Relaxed structures from a DFT study of the reaction SiH3CH3(g) → SiH3* + CH3* (dissociative adsorption) at the two atoms of one dimer (bare Si and bare Si) on otherwise H-covered Si(001)-2×1

They can include metastable forms and reference structures, such as a clean host or a free molecule. Learned potentials proposed many of the starting structures, and made any amorphous part.

A slab (CH52Si113), relaxed in r2SCAN+rVV10 with the first 64 atoms held:
166
Lattice="15.3748 0 0 0 15.3748 0 0 0 27.5" pbc="T T F"
H 1.922 0.789 6
H 5.766 0.789 6
H 9.609 0.789 6
H 13.453 0.789 6
H 1.922 3.055 6
H 5.766 3.055 6
H 9.609 3.055 6
H 13.453 3.055 6
H 1.922 4.633 6
H 5.766 4.633 6
H 9.609 4.633 6
H 13.453 4.633 6
H 1.922 6.899 6
H 5.766 6.899 6
H 9.609 6.899 6
H 13.453 6.899 6
H 1.922 8.476 6
H 5.766 8.476 6
H 9.609 8.476 6
H 13.453 8.476 6
H 1.922 10.742 6
H 5.766 10.742 6
H 9.609 10.742 6
H 13.453 10.742 6
H 1.922 12.32 6
H 5.766 12.32 6
H 9.609 12.32 6
H 13.453 12.32 6
H 1.922 14.586 6
H 5.766 14.586 6
H 9.609 14.586 6
H 13.453 14.586 6
Si 1.922 1.922 6.968
Si 5.766 1.922 6.968
Si 9.609 1.922 6.968
Si 13.453 1.922 6.968
Si 1.922 5.766 6.968
Si 5.766 5.766 6.968
Si 9.609 5.766 6.968
Si 13.453 5.766 6.968
Si 1.922 9.609 6.968
Si 5.766 9.609 6.968
Si 9.609 9.609 6.968
Si 13.453 9.609 6.968
Si 1.922 13.453 6.968
Si 5.766 13.453 6.968
Si 9.609 13.453 6.968
Si 13.453 13.453 6.968
Si 0 1.922 8.327
Si 3.844 1.922 8.327
Si 7.687 1.922 8.327
Si 11.531 1.922 8.327
Si 0 5.766 8.327
Si 3.844 5.766 8.327
Si 7.687 5.766 8.327
Si 11.531 5.766 8.327
Si 0 9.609 8.327
Si 3.844 9.609 8.327
Si 7.687 9.609 8.327
Si 11.531 9.609 8.327
Si 0 13.453 8.327
Si 3.844 13.453 8.327
Si 7.687 13.453 8.327
Si 11.531 13.453 8.327
Si 3.879 0 9.686
Si 7.657 0 9.685
Si 11.565 0 9.684
Si 15.344 0 9.683
Si 3.875 3.844 9.685
Si 7.651 3.843 9.682
Si 11.562 3.843 9.683
Si 15.336 3.845 9.686
Si 3.876 7.687 9.685
Si 7.661 7.687 9.685
Si 11.569 7.686 9.683
Si 15.34 7.687 9.684
Si 3.876 11.531 9.685
Si 7.653 11.532 9.682
Si 11.566 11.533 9.681
Si 15.338 11.53 9.686
Si 9.609 11.54 10.947
Si 1.923 -0.001 10.958
Si 9.611 0 10.959
Si 1.919 3.844 10.958
Si 9.604 3.84 10.953
Si 1.921 7.688 10.958
Si 9.615 7.687 10.959
Si 1.92 11.531 10.957
Si 5.769 -0.001 11.129
Si 13.456 -0.001 11.123
Si 5.765 3.843 11.129
Si 13.446 3.849 11.131
Si 5.769 7.687 11.122
Si 13.455 7.688 11.129
Si 5.766 11.531 11.127
Si 13.448 11.525 11.13
Si 1.922 1.922 12.274
Si 9.615 1.922 12.272
Si 1.915 5.765 12.275
Si 9.643 5.762 12.273
Si 1.918 9.61 12.275
Si 9.653 9.619 12.26
Si 1.923 13.452 12.275
Si 9.614 13.452 12.274
Si 5.77 1.923 12.532
Si 13.453 1.921 12.521
Si 5.763 5.771 12.53
Si 13.428 5.77 12.536
Si 5.766 9.603 12.527
Si 13.43 9.605 12.536
Si 5.77 13.45 12.533
Si 13.453 13.452 12.523
Si 7.817 9.637 13.736
Si 0.107 1.92 13.765
Si 3.735 1.92 13.768
Si 7.805 1.921 13.768
Si 11.428 1.927 13.765
Si 7.805 5.74 13.762
Si 0.093 5.763 13.759
Si 3.728 5.766 13.772
Si 11.412 5.846 13.805
Si 11.413 9.53 13.802
Si 0.096 9.611 13.758
Si 3.732 9.609 13.771
Si 7.804 13.448 13.773
Si 11.427 13.445 13.766
Si 0.108 13.452 13.766
Si 3.736 13.452 13.769
Si 8.728 7.694 14.692
Si 0.716 -0.001 14.985
Si 3.124 -0.001 14.988
Si 10.825 -0.001 14.982
Si 0.708 3.846 14.983
Si 3.116 3.84 14.986
Si 8.45 3.834 14.986
Si 10.857 3.869 14.972
Si 0.688 7.687 14.976
Si 3.089 7.689 14.977
Si 0.713 11.527 14.985
Si 3.122 11.531 14.988
Si 8.445 11.529 14.986
Si 10.853 11.504 14.973
Si 8.417 15.373 14.988
Si 11.025 7.689 15.28
H 5.935 8.809 16.233
H 0.182 0 16.38
H 3.66 0.001 16.382
H 7.881 0.001 16.383
H 11.357 0.001 16.377
H 0.179 3.844 16.379
H 3.651 3.842 16.382
H 7.907 3.84 16.378
H 11.364 3.842 16.377
H 5.733 5.751 16.441
H 0.168 7.687 16.375
H 3.583 7.694 16.387
H 8.076 7.699 16.368
H 0.181 11.528 16.38
H 3.659 11.527 16.383
H 7.889 11.494 16.374
H 11.366 11.531 16.376
Si 6.726 7.91 17.1
C 5.987 6.237 17.385
H 6.68 5.595 17.929
H 5.069 6.332 17.969
H 7.155 8.6 18.338

A slab (CH52Si113), relaxed in r2SCAN+rVV10 with the first 64 atoms held:
166
Lattice="15.3748 0 0 0 15.3748 0 0 0 27.5" pbc="T T F"
H 1.922 0.789 6
H 5.766 0.789 6
H 9.609 0.789 6
H 13.453 0.789 6
H 1.922 3.055 6
H 5.766 3.055 6
H 9.609 3.055 6
H 13.453 3.055 6
H 1.922 4.633 6
H 5.766 4.633 6
H 9.609 4.633 6
H 13.453 4.633 6
H 1.922 6.899 6
H 5.766 6.899 6
H 9.609 6.899 6
H 13.453 6.899 6
H 1.922 8.476 6
H 5.766 8.476 6
H 9.609 8.476 6
H 13.453 8.476 6
H 1.922 10.742 6
H 5.766 10.742 6
H 9.609 10.742 6
H 13.453 10.742 6
H 1.922 12.32 6
H 5.766 12.32 6
H 9.609 12.32 6
H 13.453 12.32 6
H 1.922 14.586 6
H 5.766 14.586 6
H 9.609 14.586 6
H 13.453 14.586 6
Si 1.922 1.922 6.968
Si 5.766 1.922 6.968
Si 9.609 1.922 6.968
Si 13.453 1.922 6.968
Si 1.922 5.766 6.968
Si 5.766 5.766 6.968
Si 9.609 5.766 6.968
Si 13.453 5.766 6.968
Si 1.922 9.609 6.968
Si 5.766 9.609 6.968
Si 9.609 9.609 6.968
Si 13.453 9.609 6.968
Si 1.922 13.453 6.968
Si 5.766 13.453 6.968
Si 9.609 13.453 6.968
Si 13.453 13.453 6.968
Si 0 1.922 8.327
Si 3.844 1.922 8.327
Si 7.687 1.922 8.327
Si 11.531 1.922 8.327
Si 0 5.766 8.327
Si 3.844 5.766 8.327
Si 7.687 5.766 8.327
Si 11.531 5.766 8.327
Si 0 9.609 8.327
Si 3.844 9.609 8.327
Si 7.687 9.609 8.327
Si 11.531 9.609 8.327
Si 0 13.453 8.327
Si 3.844 13.453 8.327
Si 7.687 13.453 8.327
Si 11.531 13.453 8.327
Si 3.876 0 9.683
Si 7.653 0 9.684
Si 11.561 0 9.685
Si 15.34 0 9.685
Si 3.882 3.845 9.687
Si 7.653 3.843 9.683
Si 11.566 3.842 9.68
Si 15.345 3.844 9.684
Si 3.879 7.687 9.685
Si 7.65 7.687 9.685
Si 11.557 7.687 9.684
Si 15.344 7.687 9.684
Si 3.882 11.53 9.687
Si 7.653 11.532 9.683
Si 11.566 11.532 9.681
Si 15.344 11.531 9.684
Si 9.612 3.837 10.948
Si 9.611 11.537 10.949
Si 1.921 0 10.958
Si 9.606 0 10.959
Si 1.925 3.845 10.958
Si 1.923 7.687 10.958
Si 9.604 7.688 10.96
Si 1.925 11.53 10.958
Si 5.763 0 11.125
Si 13.45 0 11.127
Si 13.453 3.841 11.123
Si 5.77 3.852 11.135
Si 5.763 7.687 11.132
Si 13.45 7.688 11.119
Si 5.77 11.522 11.135
Si 13.453 11.533 11.123
Si 1.921 1.922 12.274
Si 9.603 1.922 12.273
Si 1.926 5.766 12.275
Si 9.573 5.757 12.265
Si 1.925 9.609 12.275
Si 9.572 9.618 12.267
Si 1.921 13.452 12.274
Si 9.604 13.452 12.273
Si 5.765 1.922 12.525
Si 13.45 1.923 12.529
Si 5.785 5.772 12.544
Si 13.458 5.768 12.52
Si 5.786 9.602 12.545
Si 13.457 9.607 12.521
Si 5.765 13.452 12.525
Si 13.45 13.452 12.53
Si 11.416 5.733 13.741
Si 11.414 9.643 13.743
Si 0.108 1.922 13.767
Si 3.734 1.922 13.767
Si 7.792 1.928 13.769
Si 11.416 1.921 13.766
Si 0.11 5.765 13.767
Si 3.741 5.769 13.768
Si 7.81 5.842 13.804
Si 7.809 9.533 13.807
Si 0.11 9.61 13.767
Si 3.74 9.606 13.768
Si 7.792 13.445 13.768
Si 0.108 13.453 13.767
Si 3.735 13.452 13.767
Si 11.416 13.451 13.767
Si 10.522 7.688 14.686
Si 0.717 0 14.986
Si 3.126 0 14.985
Si 8.397 -0.001 14.983
Si 10.805 -0.001 14.986
Si 0.719 3.843 14.985
Si 3.128 3.846 14.985
Si 10.78 3.838 14.983
Si 8.373 3.869 14.975
Si 0.717 7.688 14.985
Si 3.126 7.687 14.99
Si 0.719 11.531 14.986
Si 3.128 11.528 14.985
Si 8.372 11.506 14.978
Si 10.78 11.537 14.988
Si 8.221 7.686 15.268
H 11.48 7.639 16.2
H 0.182 0 16.38
H 3.659 0 16.381
H 7.867 -0.001 16.379
H 11.342 0.001 16.38
H 0.181 3.845 16.379
H 3.657 3.843 16.381
H 7.868 3.848 16.382
H 11.339 3.854 16.37
H 0.175 7.687 16.378
H 3.653 7.687 16.387
H 0.181 11.529 16.38
H 3.658 11.532 16.381
H 7.862 11.531 16.383
H 11.338 11.521 16.375
H 9.447 6.038 17.705
Si 11.085 7.878 17.684
H 10.257 9.099 17.691
C 10.284 6.342 18.336
H 12.418 8.137 18.283
H 11.005 5.526 18.391
H 9.895 6.53 19.339

A slab (CH52Si113), relaxed in r2SCAN+rVV10 with the first 64 atoms held:
166
Lattice="15.3748 0 0 0 15.3748 0 0 0 27.5" pbc="T T F"
H 1.922 0.789 6
H 5.766 0.789 6
H 9.609 0.789 6
H 13.453 0.789 6
H 1.922 3.055 6
H 5.766 3.055 6
H 9.609 3.055 6
H 13.453 3.055 6
H 1.922 4.633 6
H 5.766 4.633 6
H 9.609 4.633 6
H 13.453 4.633 6
H 1.922 6.899 6
H 5.766 6.899 6
H 9.609 6.899 6
H 13.453 6.899 6
H 1.922 8.476 6
H 5.766 8.476 6
H 9.609 8.476 6
H 13.453 8.476 6
H 1.922 10.742 6
H 5.766 10.742 6
H 9.609 10.742 6
H 13.453 10.742 6
H 1.922 12.32 6
H 5.766 12.32 6
H 9.609 12.32 6
H 13.453 12.32 6
H 1.922 14.586 6
H 5.766 14.586 6
H 9.609 14.586 6
H 13.453 14.586 6
Si 1.922 1.922 6.968
Si 5.766 1.922 6.968
Si 9.609 1.922 6.968
Si 13.453 1.922 6.968
Si 1.922 5.766 6.968
Si 5.766 5.766 6.968
Si 9.609 5.766 6.968
Si 13.453 5.766 6.968
Si 1.922 9.609 6.968
Si 5.766 9.609 6.968
Si 9.609 9.609 6.968
Si 13.453 9.609 6.968
Si 1.922 13.453 6.968
Si 5.766 13.453 6.968
Si 9.609 13.453 6.968
Si 13.453 13.453 6.968
Si 0 1.922 8.327
Si 3.844 1.922 8.327
Si 7.687 1.922 8.327
Si 11.531 1.922 8.327
Si 0 5.766 8.327
Si 3.844 5.766 8.327
Si 7.687 5.766 8.327
Si 11.531 5.766 8.327
Si 0 9.609 8.327
Si 3.844 9.609 8.327
Si 7.687 9.609 8.327
Si 11.531 9.609 8.327
Si 0 13.453 8.327
Si 3.844 13.453 8.327
Si 7.687 13.453 8.327
Si 11.531 13.453 8.327
Si 3.879 0 9.686
Si 7.657 0 9.685
Si 11.565 0 9.684
Si 15.343 0 9.683
Si 3.876 3.844 9.685
Si 7.652 3.843 9.682
Si 11.566 3.841 9.68
Si 15.338 3.845 9.686
Si 3.876 7.688 9.684
Si 7.661 7.688 9.685
Si 11.569 7.688 9.683
Si 15.34 7.688 9.684
Si 3.875 11.53 9.685
Si 7.651 11.532 9.683
Si 11.561 11.531 9.683
Si 15.336 11.53 9.686
Si 9.61 3.834 10.946
Si 1.923 0.001 10.958
Si 9.611 0 10.959
Si 1.92 3.844 10.958
Si 1.921 7.688 10.958
Si 9.615 7.687 10.959
Si 1.919 11.531 10.958
Si 9.604 11.534 10.954
Si 5.769 0.001 11.129
Si 13.455 0.001 11.123
Si 5.766 3.844 11.127
Si 13.448 3.85 11.131
Si 5.769 7.688 11.122
Si 13.455 7.687 11.129
Si 5.765 11.531 11.129
Si 13.446 11.525 11.131
Si 1.923 1.923 12.275
Si 9.614 1.922 12.274
Si 1.919 5.766 12.274
Si 9.656 5.754 12.257
Si 1.916 9.609 12.276
Si 9.644 9.612 12.275
Si 1.922 13.453 12.274
Si 9.615 13.452 12.272
Si 5.77 1.924 12.533
Si 13.453 1.923 12.523
Si 5.765 5.772 12.526
Si 13.43 5.769 12.536
Si 5.763 9.604 12.531
Si 13.428 9.605 12.536
Si 5.77 13.452 12.533
Si 13.453 13.454 12.521
Si 7.82 5.737 13.731
Si 0.108 1.923 13.766
Si 3.736 1.923 13.769
Si 7.804 1.926 13.773
Si 11.427 1.93 13.767
Si 0.096 5.763 13.758
Si 3.732 5.766 13.772
Si 11.414 5.845 13.803
Si 11.412 9.529 13.807
Si 0.093 9.612 13.758
Si 3.729 9.609 13.774
Si 7.805 9.634 13.762
Si 11.428 13.448 13.765
Si 0.107 13.454 13.765
Si 3.735 13.455 13.768
Si 7.805 13.454 13.769
Si 8.726 7.679 14.694
Si 0.716 0.001 14.985
Si 3.124 0.001 14.988
Si 8.416 0.001 14.988
Si 10.825 0.001 14.982
Si 0.713 3.848 14.985
Si 3.122 3.844 14.989
Si 8.444 3.846 14.985
Si 10.852 3.872 14.973
Si 0.686 7.688 14.975
Si 3.087 7.686 14.978
Si 0.708 11.529 14.983
Si 3.116 11.535 14.986
Si 8.45 11.54 14.987
Si 10.857 11.506 14.972
Si 11.024 7.686 15.281
H 5.914 6.612 16.127
H 0.182 0 16.38
H 3.659 0 16.382
H 11.357 0 16.377
H 0.18 3.846 16.38
H 11.363 3.846 16.377
H 3.661 3.85 16.383
H 7.886 3.883 16.372
H 0.164 7.687 16.374
H 3.578 7.682 16.389
H 8.083 7.663 16.361
H 0.178 11.531 16.379
H 3.65 11.535 16.383
H 7.906 11.534 16.379
H 11.365 11.535 16.377
H 7.881 15.373 16.383
H 5.788 9.66 16.479
Si 6.71 7.447 17.051
C 6.01 9.123 17.404
H 5.079 9.025 17.966
H 6.709 9.719 17.991
H 7.099 6.685 18.261
